Relaxed structures: I-42d AgGaSe2(101) on I4/mcm TlSe(100)

3 cells of AgGaSe2(101) on 2 of TlSe(100), with [11-1] along [001]; the film is strained by +3.5% and −2.3% in the plane and −0.2% along its normal. The learned potential PET-MAD placed the film on the substrate, for up to three pairs of terminations. DFT then relaxed up to 6 Å on each side of the interface, with the rest of the substrate held and the rest of the film rigid, and the same atoms of each slab alone.

The interface (30 Ag, 30 Ga, 108 Se and 48 Tl atoms), relaxed in r2SCAN+rVV10:
216
Lattice="7.039 0 0 0 16.0851 0 0 0 64" pbc="T T F"
Se 7.036 1.507 7.291
Se 3.513 6.55 7.279
Se 7.036 9.55 7.291
Se 3.513 14.592 7.279
Tl 1.759 0.009 8.583
Tl 5.276 -0.001 8.577
Tl 5.276 8.042 8.577
Tl 1.759 8.052 8.583
Tl 1.752 4.028 8.831
Tl 5.27 4.016 8.828
Tl 1.752 12.071 8.831
Tl 5.27 12.059 8.828
Se 3.52 1.444 10.087
Se 7.037 6.605 10.083
Se 3.52 9.487 10.087
Se 7.037 14.647 10.083
Se 0 2.584 11.284
Se 3.52 5.459 11.285
Se 0 10.627 11.284
Se 3.52 13.501 11.285
Tl 1.76 0 12.727
Tl 5.279 0 12.727
Tl 1.76 4.021 12.727
Tl 5.279 4.021 12.727
Tl 1.76 8.043 12.727
Tl 5.279 8.043 12.727
Tl 1.76 12.064 12.727
Tl 5.279 12.064 12.727
Se 3.519 2.576 14.173
Se 0 5.467 14.173
Se 3.519 10.618 14.173
Se 0 13.509 14.173
Se 0 1.446 15.303
Se 3.519 6.597 15.303
Se 0 9.488 15.303
Se 3.519 14.639 15.303
Tl 1.76 0 16.749
Tl 5.279 0 16.749
Tl 1.76 4.021 16.749
Tl 5.279 4.021 16.749
Tl 1.76 8.043 16.749
Tl 5.279 8.043 16.749
Tl 1.76 12.064 16.749
Tl 5.279 12.064 16.749
Se 3.519 1.446 18.194
Se 0 6.597 18.194
Se 3.519 9.488 18.194
Se 0 14.639 18.194
Se 0 2.576 19.324
Se 3.519 5.467 19.324
Se 0 10.618 19.324
Se 3.519 13.509 19.324
Tl 1.76 0 20.77
Tl 5.279 0 20.77
Tl 1.76 4.021 20.77
Tl 5.279 4.021 20.77
Tl 1.76 8.043 20.77
Tl 5.279 8.043 20.77
Tl 1.76 12.064 20.77
Tl 5.279 12.064 20.77
Se 3.519 2.576 22.216
Se 0 5.467 22.216
Se 3.519 10.618 22.216
Se 0 13.509 22.216
Se 0 1.446 23.346
Se 3.519 6.597 23.346
Se 0 9.488 23.346
Se 3.519 14.639 23.346
Tl 1.76 0 24.791
Tl 5.279 0 24.791
Tl 1.76 4.021 24.791
Tl 5.279 4.021 24.791
Tl 1.76 8.043 24.791
Tl 5.279 8.043 24.791
Tl 1.76 12.064 24.791
Tl 5.279 12.064 24.791
Se 3.503 1.523 26.175
Se 7.036 6.628 26.296
Se 3.504 9.475 26.262
Se 0.02 14.69 26.28
Se 3.713 13.564 27.057
Se 3.771 5.475 27.32
Se 0.101 2.501 27.458
Se 6.803 10.519 27.544
Tl 5.05 0.011 28.546
Tl 1.849 4.209 28.614
Tl 1.686 8.273 28.623
Tl 5.221 7.939 28.737
Tl 5.02 12.04 28.811
Tl 1.419 12.75 28.791
Tl 5.363 3.925 28.963
Tl 1.637 0.242 29.062
Se 0.139 5.574 30.102
Se 3.438 2.66 30.324
Se 3.156 10.536 30.456
Se 5.983 13.886 30.482
Ag 0.902 3.464 31.731
Se 0.03 1.085 31.807
Ag 4.553 8.801 31.831
Se 4.532 6.286 31.933
Ag 3.929 14.23 31.892
Se 2.382 12.131 32.096
Ag 4.822 2.171 32.618
Ag 6.735 12.771 32.678
Ag 2.526 7.228 33.223
Se 3.334 -0.001 33.533
Se 5.616 10.534 33.521
Se 0.895 5.227 33.651
Ga 0.941 0.461 33.907
Ga 5.572 5.779 34.008
Ga 3.375 11.213 34.133
Se 4.399 3.742 34.696
Se 2.029 9.249 34.688
Se 6.808 14.511 34.667
Ga 4.495 14.915 35.305
Ga 2.086 4.067 35.38
Ga 6.742 9.464 35.373
Se 0.97 1.97 35.82
Se 5.646 7.376 35.852
Se 3.35 12.834 35.88
Ag 3.166 7.831 36.61
Ag 5.568 2.454 36.658
Ag 0.853 13.181 36.663
Se 4.411 0.179 37.309
Se 2.065 5.541 37.309
Se 6.758 10.903 37.309
Ag 1.943 0.802 37.981
Ag 6.636 6.164 37.981
Ag 4.289 11.526 37.981
Se 5.34 4.006 38.774
Se 2.994 9.368 38.774
Se 0.647 14.729 38.774
Ga 3.034 4.548 39.287
Ga 0.688 9.91 39.287
Ga 5.38 15.271 39.287
Se 1.767 2.568 39.932
Se 6.46 7.93 39.932
Se 4.114 13.292 39.932
Ga 6.493 2.902 40.585
Ga 4.147 8.264 40.585
Ga 1.8 13.625 40.585
Se 5.361 0.805 41.081
Se 3.015 6.167 41.081
Se 0.668 11.529 41.081
Ag 2.891 1.217 41.905
Ag 0.545 6.579 41.905
Ag 5.238 11.94 41.905
Se 6.41 4.31 42.55
Se 4.063 9.671 42.55
Se 1.717 15.033 42.55
Ag 3.941 4.933 43.222
Ag 1.595 10.295 43.222
Ag 6.288 15.656 43.222
Se 2.646 2.775 44.015
Se 0.3 8.136 44.015
Se 4.992 13.498 44.015
Ga 0.34 3.317 44.528
Ga 5.032 8.678 44.528
Ga 2.686 14.04 44.528
Se 6.112 1.337 45.173
Se 3.766 6.699 45.173
Se 1.419 12.06 45.173
Ga 3.799 1.671 45.826
Ga 1.453 7.032 45.826
Ga 6.145 12.394 45.826
Se 0.32 4.936 46.322
Se 5.013 10.297 46.322
Se 2.667 15.659 46.322
Ag 4.89 5.347 47.146
Ag 2.544 10.709 47.146
Ag 0.197 16.071 47.146
Se 3.715 3.078 47.791
Se 1.369 8.44 47.791
Se 6.062 13.802 47.791
Ag 1.247 3.701 48.463
Ag 5.94 9.063 48.463
Ag 3.594 14.425 48.463
Se 6.991 1.543 49.256
Se 4.644 6.905 49.256
Se 2.298 12.267 49.256
Ga 4.684 2.085 49.769
Ga 2.338 7.447 49.769
Ga 7.031 12.809 49.769
Se 3.418 0.105 50.414
Se 1.071 5.467 50.414
Se 5.764 10.829 50.414
Ga 1.105 0.439 51.066
Ga 5.797 5.801 51.066
Ga 3.451 11.163 51.066
Se 4.665 3.704 51.563
Se 2.319 9.066 51.563
Se 7.011 14.428 51.563
Ag 2.191 4.077 52.392
Ag 6.883 9.438 52.392
Ag 4.537 14.8 52.392
Se 1.018 1.825 53.037
Se 5.711 7.187 53.037
Se 3.365 12.549 53.037
Ag 5.678 2.727 53.806
Ag 3.332 8.089 53.806
Ag 0.986 13.451 53.806
Se 4.372 0.47 54.362
Se 2.026 5.832 54.362
Se 6.718 11.193 54.362
Ga 2.02 0.877 55.048
Ga 6.713 6.238 55.048
Ga 4.367 11.6 55.048
Ga 3.239 4.235 55.609
Ga 0.893 9.597 55.609
Ga 5.585 14.959 55.609
Se 5.59 4.271 55.929
Se 3.244 9.632 55.929
Se 0.897 14.994 55.929
Se 2.049 2.574 56.723
Se 6.742 7.936 56.723
Se 4.396 13.297 56.723

The strained slab of I-42d AgGaSe2(101) alone (30 Ag, 30 Ga and 60 Se atoms), relaxed in r2SCAN+rVV10:
120
Lattice="7.039 0 0 0 16.0851 0 0 0 38.4" pbc="T T F"
Se 0.069 0.924 6.747
Se 4.761 6.286 6.747
Se 2.415 11.647 6.747
Ag 0.612 3.263 7.272
Ag 5.304 8.625 7.272
Ag 2.958 13.986 7.272
Ag 5.158 1.974 8.058
Ag 2.811 7.336 8.058
Ag 0.465 12.698 8.058
Se 3.348 0.001 8.513
Se 1.001 5.363 8.513
Se 5.694 10.725 8.514
Ga 0.951 0.465 8.895
Ga 5.644 5.827 8.895
Ga 3.298 11.188 8.895
Se 4.443 3.826 9.68
Se 2.097 9.187 9.68
Se 6.789 14.549 9.68
Ga 2.104 4.125 10.288
Ga 6.796 9.486 10.288
Ga 4.45 14.848 10.288
Se 1.006 2.023 10.776
Se 5.698 7.384 10.776
Se 3.352 12.746 10.776
Ag 5.588 2.433 11.608
Ag 3.242 7.795 11.608
Ag 0.895 13.157 11.608
Se 4.411 0.176 12.253
Se 2.065 5.538 12.253
Se 6.758 10.9 12.253
Ag 1.943 0.8 12.926
Ag 6.636 6.162 12.926
Ag 4.289 11.523 12.926
Se 5.34 4.003 13.719
Se 2.994 9.365 13.719
Se 0.647 14.727 13.719
Ga 3.034 4.545 14.232
Ga 0.688 9.907 14.232
Ga 5.38 15.269 14.232
Se 1.767 2.565 14.877
Se 6.46 7.927 14.877
Se 4.114 13.289 14.877
Ga 6.493 2.899 15.529
Ga 4.147 8.261 15.529
Ga 1.8 13.623 15.529
Se 5.361 0.802 16.025
Se 3.015 6.164 16.025
Se 0.668 11.526 16.025
Ag 2.891 1.214 16.85
Ag 0.545 6.576 16.85
Ag 5.238 11.938 16.85
Se 6.41 4.307 17.494
Se 4.063 9.669 17.494
Se 1.717 15.03 17.494
Ag 3.941 4.93 18.167
Ag 1.595 10.292 18.167
Ag 6.288 15.654 18.167
Se 2.646 2.772 18.96
Se 0.3 8.134 18.96
Se 4.992 13.495 18.96
Ga 0.34 3.314 19.473
Ga 5.032 8.676 19.473
Ga 2.686 14.037 19.473
Se 6.112 1.334 20.117
Se 3.766 6.696 20.117
Se 1.419 12.057 20.117
Ga 3.799 1.668 20.77
Ga 1.453 7.029 20.77
Ga 6.145 12.391 20.77
Se 0.32 4.933 21.266
Se 5.013 10.295 21.266
Se 2.667 15.656 21.266
Ag 4.89 5.345 22.091
Ag 2.544 10.706 22.091
Ag 0.197 16.068 22.091
Se 3.715 3.075 22.735
Se 1.369 8.437 22.735
Se 6.062 13.799 22.735
Ag 1.247 3.699 23.408
Ag 5.94 9.061 23.408
Ag 3.594 14.422 23.408
Se 6.991 1.541 24.201
Se 4.644 6.902 24.201
Se 2.298 12.264 24.201
Ga 4.684 2.083 24.714
Ga 2.338 7.444 24.714
Ga 7.031 12.806 24.714
Se 3.418 0.103 25.358
Se 1.071 5.465 25.358
Se 5.764 10.826 25.358
Ga 1.105 0.436 26.011
Ga 5.797 5.798 26.011
Ga 3.451 11.16 26.011
Se 4.665 3.701 26.507
Se 2.319 9.063 26.507
Se 7.011 14.425 26.507
Ag 2.191 4.074 27.336
Ag 6.883 9.435 27.336
Ag 4.537 14.797 27.336
Se 1.018 1.823 27.982
Se 5.711 7.184 27.982
Se 3.365 12.546 27.982
Ag 5.678 2.725 28.75
Ag 3.332 8.086 28.75
Ag 0.986 13.448 28.75
Se 4.372 0.467 29.307
Se 2.026 5.829 29.307
Se 6.718 11.191 29.307
Ga 2.02 0.874 29.992
Ga 6.713 6.236 29.992
Ga 4.367 11.597 29.992
Ga 3.239 4.232 30.554
Ga 0.893 9.594 30.554
Ga 5.585 14.956 30.554
Se 5.59 4.268 30.874
Se 3.244 9.63 30.874
Se 0.897 14.992 30.874
Se 2.049 2.571 31.667
Se 6.742 7.933 31.667
Se 4.396 13.295 31.667

The interface (30 Ag, 30 Ga, 108 Se and 48 Tl atoms), relaxed in r2SCAN+rVV10:
216
Lattice="7.039 0 0 0 16.0851 0 0 0 64" pbc="T T F"
Se 7.036 1.507 7.224
Se 3.513 6.55 7.212
Se 7.036 9.55 7.224
Se 3.513 14.592 7.212
Tl 1.759 0.009 8.516
Tl 5.276 -0.001 8.51
Tl 5.276 8.042 8.51
Tl 1.759 8.052 8.516
Tl 1.752 4.028 8.764
Tl 5.27 4.016 8.761
Tl 1.752 12.071 8.764
Tl 5.27 12.059 8.761
Se 3.52 1.444 10.02
Se 7.037 6.605 10.016
Se 3.52 9.487 10.02
Se 7.037 14.647 10.016
Se 0 2.584 11.217
Se 3.52 5.459 11.218
Se 0 10.627 11.217
Se 3.52 13.501 11.218
Tl 1.76 0 12.661
Tl 5.279 0 12.661
Tl 1.76 4.021 12.661
Tl 5.279 4.021 12.661
Tl 1.76 8.043 12.661
Tl 5.279 8.043 12.661
Tl 1.76 12.064 12.661
Tl 5.279 12.064 12.661
Se 3.519 2.576 14.106
Se 0 5.467 14.106
Se 3.519 10.618 14.106
Se 0 13.509 14.106
Se 0 1.446 15.236
Se 3.519 6.597 15.236
Se 0 9.488 15.236
Se 3.519 14.639 15.236
Tl 1.76 0 16.682
Tl 5.279 0 16.682
Tl 1.76 4.021 16.682
Tl 5.279 4.021 16.682
Tl 1.76 8.043 16.682
Tl 5.279 8.043 16.682
Tl 1.76 12.064 16.682
Tl 5.279 12.064 16.682
Se 3.519 1.446 18.127
Se 0 6.597 18.127
Se 3.519 9.488 18.127
Se 0 14.639 18.127
Se 0 2.576 19.257
Se 3.519 5.467 19.257
Se 0 10.618 19.257
Se 3.519 13.509 19.257
Tl 1.76 0 20.703
Tl 5.279 0 20.703
Tl 1.76 4.021 20.703
Tl 5.279 4.021 20.703
Tl 1.76 8.043 20.703
Tl 5.279 8.043 20.703
Tl 1.76 12.064 20.703
Tl 5.279 12.064 20.703
Se 3.519 2.576 22.149
Se 0 5.467 22.149
Se 3.519 10.618 22.149
Se 0 13.509 22.149
Se 0 1.446 23.279
Se 3.519 6.597 23.279
Se 0 9.488 23.279
Se 3.519 14.639 23.279
Tl 1.76 0 24.724
Tl 5.279 0 24.724
Tl 1.76 4.021 24.724
Tl 5.279 4.021 24.724
Tl 1.76 8.043 24.724
Tl 5.279 8.043 24.724
Tl 1.76 12.064 24.724
Tl 5.279 12.064 24.724
Se 0.007 14.631 26.149
Se 3.509 1.446 26.163
Se 0 6.613 26.187
Se 3.528 9.481 26.178
Se 3.507 13.553 27.232
Se 6.984 2.617 27.393
Se 0.273 10.575 27.384
Se 3.428 5.484 27.494
Tl 5.475 12.215 28.483
Tl 1.623 0.017 28.583
Tl 5.421 8.196 28.581
Tl 5.196 16.077 28.637
Tl 5.12 3.897 28.849
Tl 1.855 12.212 28.949
Tl 1.707 4.007 28.975
Tl 1.993 8.12 29.503
Se 3.425 2.218 30.044
Se 6.849 5.656 30.102
Se 3.858 10.786 30.118
Se 7.014 13.626 30.1
Se 0.231 9.939 31.638
Se 5.049 15.553 31.938
Se 2.771 5.096 31.969
Ga 5.01 10.433 32.345
Ga 0.435 5.124 32.484
Se 6.161 3.112 32.74
Se 3.672 8.449 32.721
Se 1.585 13.948 32.866
Ga 3.042 15.783 33.124
Ga 3.953 3.701 33.503
Ga 1.405 8.901 33.487
Ga 6.302 14.261 33.539
Se 5.088 12.178 34.005
Se 2.526 1.747 34.093
Se 0.175 6.88 34.105
Ag 4.707 7.344 34.832
Ag 6.97 1.906 34.901
Ag 2.629 12.573 34.891
Se 3.801 4.991 35.549
Se 1.452 10.315 35.48
Se 6.086 15.634 35.53
Ag 3.59 0.352 36.066
Ag 1.323 5.67 36.132
Ag 6.043 11.005 36.175
Se 0.08 3.481 36.974
Se 4.773 8.842 36.974
Se 2.426 14.204 36.974
Ga 4.813 4.023 37.487
Ga 2.466 9.384 37.487
Ga 0.12 14.746 37.487
Se 3.546 2.043 38.132
Se 1.2 7.404 38.132
Se 5.893 12.766 38.132
Ga 1.233 2.377 38.785
Ga 5.926 7.738 38.785
Ga 3.579 13.1 38.785
Se 0.101 0.28 39.281
Se 4.793 5.642 39.281
Se 2.447 11.003 39.281
Ag 4.67 0.692 40.105
Ag 2.324 6.053 40.105
Ag 7.017 11.415 40.105
Se 1.149 3.784 40.75
Se 5.842 9.146 40.75
Se 3.496 14.508 40.75
Ag 5.72 4.408 41.422
Ag 3.374 9.769 41.422
Ag 1.028 15.131 41.422
Se 4.425 2.249 42.215
Se 2.078 7.611 42.215
Se 6.771 12.973 42.215
Ga 2.118 2.791 42.728
Ga 6.811 8.153 42.728
Ga 4.465 13.515 42.728
Se 0.852 0.811 43.373
Se 5.545 6.173 43.373
Se 3.198 11.535 43.373
Ga 5.578 1.145 44.026
Ga 3.231 6.507 44.026
Ga 0.885 11.869 44.026
Se 2.099 4.41 44.522
Se 6.792 9.772 44.522
Se 4.446 15.134 44.522
Ag 6.669 4.822 45.346
Ag 4.322 10.184 45.346
Ag 1.976 15.545 45.346
Se 5.494 2.553 45.991
Se 3.148 7.915 45.991
Se 0.801 13.276 45.991
Ag 3.026 3.176 46.663
Ag 0.68 8.538 46.663
Ag 5.372 13.9 46.663
Se 1.73 1.018 47.456
Se 6.423 6.38 47.456
Se 4.077 11.741 47.456
Ga 6.463 1.56 47.969
Ga 4.117 6.922 47.969
Ga 1.77 12.283 47.969
Se 2.85 4.942 48.614
Se 0.504 10.303 48.614
Se 5.197 15.665 48.614
Ga 0.537 5.276 49.267
Ga 5.23 10.637 49.267
Ga 2.884 15.999 49.267
Se 6.444 3.179 49.763
Se 4.098 8.541 49.763
Se 1.751 13.902 49.763
Ag 3.974 3.591 50.587
Ag 1.628 8.952 50.587
Ag 6.321 14.314 50.587
Se 2.8 1.322 51.232
Se 0.454 6.683 51.232
Se 5.146 12.045 51.232
Ag 0.332 1.945 51.904
Ag 5.024 7.307 51.904
Ag 2.678 12.668 51.904
Se 3.763 5.158 52.697
Se 1.417 10.52 52.697
Se 6.109 15.882 52.697
Ga 3.818 0.364 53.203
Ga 1.471 5.725 53.203
Ga 6.164 11.087 53.203
Se 0.181 3.742 53.822
Se 4.874 9.104 53.822
Se 2.528 14.466 53.822
Ga 4.926 4.149 54.59
Ga 2.579 9.511 54.59
Ga 0.233 14.873 54.59
Se 3.631 2.056 54.944
Se 1.285 7.417 54.944
Se 5.977 12.779 54.944
Ag 0.971 1.892 55.442
Ag 5.663 7.254 55.442
Ag 3.317 12.616 55.442
Ag 5.406 0.893 56.203
Ag 3.059 6.255 56.203
Ag 0.713 11.617 56.203
Se 5.155 5.099 56.757
Se 2.808 10.46 56.757
Se 0.462 15.822 56.757

The strained slab of I-42d AgGaSe2(101) alone (30 Ag, 30 Ga and 60 Se atoms), relaxed in r2SCAN+rVV10:
120
Lattice="7.039 0 0 0 16.0851 0 0 0 38.4" pbc="T T F"
Se 2.645 4.725 6.737
Se 0.299 10.086 6.737
Se 4.991 15.448 6.738
Se 6.117 3.193 7.574
Se 3.771 8.554 7.574
Se 1.425 13.916 7.574
Ga 0.626 4.965 7.856
Ga 5.319 10.327 7.856
Ga 2.972 15.689 7.856
Ga 3.899 3.628 8.428
Ga 1.553 8.989 8.428
Ga 6.246 14.351 8.428
Se 2.604 1.592 9.059
Se 0.26 6.952 9.06
Se 4.951 12.315 9.058
Ag 0.039 2.004 9.699
Ag 4.735 7.366 9.699
Ag 2.386 12.726 9.7
Se 3.827 4.998 10.433
Se 1.479 10.358 10.434
Se 6.172 15.721 10.434
Ag 3.698 0.292 11.066
Ag 1.354 5.652 11.068
Ag 6.045 11.015 11.066
Se 0.08 3.49 11.893
Se 4.773 8.852 11.893
Se 2.426 14.214 11.893
Ga 4.813 4.032 12.406
Ga 2.466 9.394 12.406
Ga 0.12 14.756 12.406
Se 3.546 2.052 13.051
Se 1.2 7.414 13.051
Se 5.893 12.776 13.051
Ga 1.233 2.386 13.704
Ga 5.926 7.748 13.704
Ga 3.579 13.11 13.704
Se 0.101 0.289 14.2
Se 4.793 5.651 14.2
Se 2.447 11.013 14.2
Ag 4.67 0.701 15.024
Ag 2.324 6.063 15.024
Ag 7.017 11.425 15.024
Se 1.149 3.794 15.668
Se 5.842 9.156 15.668
Se 3.496 14.517 15.668
Ag 5.72 4.417 16.341
Ag 3.374 9.779 16.341
Ag 1.028 15.141 16.341
Se 4.425 2.259 17.134
Se 2.078 7.621 17.134
Se 6.771 12.982 17.134
Ga 2.119 2.801 17.647
Ga 6.811 8.163 17.647
Ga 4.465 13.524 17.647
Se 0.852 0.821 18.292
Se 5.545 6.183 18.292
Se 3.198 11.544 18.292
Ga 5.578 1.155 18.945
Ga 3.232 6.516 18.945
Ga 0.885 11.878 18.945
Se 2.099 4.42 19.441
Se 6.792 9.781 19.441
Se 4.446 15.143 19.441
Ag 6.669 4.832 20.265
Ag 4.322 10.193 20.265
Ag 1.976 15.555 20.265
Se 5.494 2.562 20.91
Se 3.148 7.924 20.91
Se 0.802 13.286 20.91
Ag 3.026 3.186 21.582
Ag 0.68 8.547 21.582
Ag 5.372 13.909 21.582
Se 1.73 1.028 22.375
Se 6.423 6.389 22.375
Se 4.077 11.751 22.375
Ga 6.463 1.569 22.888
Ga 4.117 6.931 22.888
Ga 1.771 12.293 22.888
Se 2.85 4.951 23.533
Se 0.504 10.313 23.533
Se 5.197 15.675 23.533
Ga 0.537 5.285 24.185
Ga 5.23 10.647 24.185
Ga 2.884 16.009 24.185
Se 6.444 3.188 24.682
Se 4.098 8.55 24.682
Se 1.751 13.912 24.682
Ag 3.975 3.6 25.506
Ag 1.628 8.962 25.506
Ag 6.321 14.324 25.506
Se 2.8 1.331 26.15
Se 0.454 6.693 26.15
Se 5.146 12.055 26.15
Ag 0.332 1.954 26.823
Ag 5.024 7.316 26.823
Ag 2.678 12.678 26.823
Se 3.763 5.168 27.616
Se 1.417 10.53 27.616
Se 6.109 15.891 27.616
Ga 3.818 0.373 28.122
Ga 1.471 5.735 28.122
Ga 6.164 11.097 28.122
Se 0.182 3.752 28.74
Se 4.874 9.114 28.74
Se 2.528 14.475 28.74
Ga 4.926 4.159 29.509
Ga 2.58 9.521 29.509
Ga 0.233 14.882 29.509
Se 3.631 2.065 29.863
Se 1.285 7.427 29.863
Se 5.977 12.789 29.863
Ag 0.971 1.902 30.36
Ag 5.663 7.264 30.36
Ag 3.317 12.625 30.36
Ag 5.406 0.903 31.122
Ag 3.059 6.265 31.122
Ag 0.713 11.627 31.122
Se 5.155 5.108 31.676
Se 2.808 10.47 31.676
Se 0.462 15.832 31.676
